Relaxed surfaces of ZnMg4O5 (I4/m)

Miller indices refer to the conventional cell with roughly a = 6.7 Å, c = 4.2 Å. A slab's termination, or an adsorbate's site, needn't be the most stable one. Unless it was free, the lattice is the bulk crystal's, which may come from another functional.

A (310) slab (20 Mg, 25 O and 5 Zn atoms), relaxed in r2SCAN+rVV10:
50
Lattice="4.2055 0 0 2.1028 10.5232 0 0 0 22.7982" pbc="T T F"
O 4.206 0.002 7.128
O 2.103 2.095 7.18
Mg 4.206 2.116 7.209
Zn 2.103 4.211 7.215
O 4.206 4.209 7.173
O 2.103 6.32 7.162
Mg 4.206 6.305 7.191
Mg 2.103 8.425 7.218
O 4.206 8.421 7.178
Mg 4.206 10.516 7.212
O 2.103 0.001 9.292
Zn 4.206 0.007 9.276
Mg 2.103 2.113 9.284
O 4.206 2.137 9.292
O 2.103 4.215 9.337
Mg 4.206 4.22 9.3
Mg 2.103 6.297 9.291
O 4.206 6.306 9.266
O 2.103 8.386 9.295
Mg 4.206 8.413 9.292
Mg 2.103 0.012 11.398
O 4.206 0.007 11.423
O 2.103 2.097 11.376
Mg 4.206 2.093 11.4
Mg 2.103 4.205 11.418
O 4.206 4.18 11.414
O 2.103 6.314 11.399
Zn 4.206 6.314 11.399
Mg 2.103 8.423 11.38
O 4.206 8.448 11.384
Zn 2.103 2.098 13.522
O 4.206 2.103 13.506
O 2.103 4.242 13.503
Mg 4.206 4.215 13.507
Mg 2.103 6.331 13.508
O 4.206 6.322 13.532
O 2.103 8.413 13.461
Mg 4.206 8.408 13.498
Mg 2.103 10.515 13.515
O 4.206 10.491 13.506
O 4.206 0.009 15.618
Mg 4.206 2.112 15.586
Mg 2.103 4.203 15.58
O 4.206 4.207 15.62
O 2.103 6.308 15.636
Mg 4.206 6.323 15.607
Zn 2.103 8.417 15.584
O 4.206 8.419 15.625
Mg 4.206 10.512 15.59
O 2.103 2.102 15.671

A (001) slab (20 Mg, 25 O and 5 Zn atoms), relaxed in r2SCAN+rVV10:
50
Lattice="6.6555 0 0 0 6.6555 0 0 0 22.731" pbc="T T F"
O 0 0 7.1
O 2.657 1.318 7.14
O 5.337 2.657 7.14
O 1.318 3.999 7.14
O 3.999 5.337 7.14
Mg 4.658 0.683 7.178
Mg 0.683 1.998 7.178
Zn 3.328 3.328 7.171
Mg 5.973 4.658 7.178
Mg 1.998 5.973 7.178
Zn 0 0 9.232
O 4.634 0.679 9.26
Mg 2.652 1.334 9.261
O 0.679 2.022 9.26
Mg 5.321 2.652 9.261
O 3.328 3.328 9.276
Mg 1.334 4.003 9.261
O 5.976 4.634 9.26
Mg 4.003 5.321 9.261
O 2.022 5.976 9.26
O 0 0 11.366
Mg 4.666 0.675 11.366
O 2.647 1.302 11.366
Mg 0.675 1.99 11.366
O 5.354 2.647 11.366
Zn 3.328 3.328 11.366
O 1.302 4.009 11.366
Mg 5.981 4.666 11.366
O 4.009 5.354 11.366
Mg 1.99 5.981 11.366
Zn 0 0 13.499
O 4.634 0.679 13.471
Mg 2.652 1.334 13.47
O 0.679 2.022 13.471
Mg 5.321 2.652 13.47
O 3.328 3.328 13.455
Mg 1.334 4.003 13.47
O 5.976 4.634 13.471
Mg 4.003 5.321 13.47
O 2.022 5.976 13.471
O 0 0 15.631
Mg 4.658 0.683 15.553
O 2.657 1.318 15.591
Mg 0.683 1.998 15.553
O 5.337 2.657 15.591
Zn 3.328 3.328 15.56
O 1.318 3.999 15.591
Mg 5.973 4.658 15.553
O 3.999 5.337 15.591
Mg 1.998 5.973 15.553
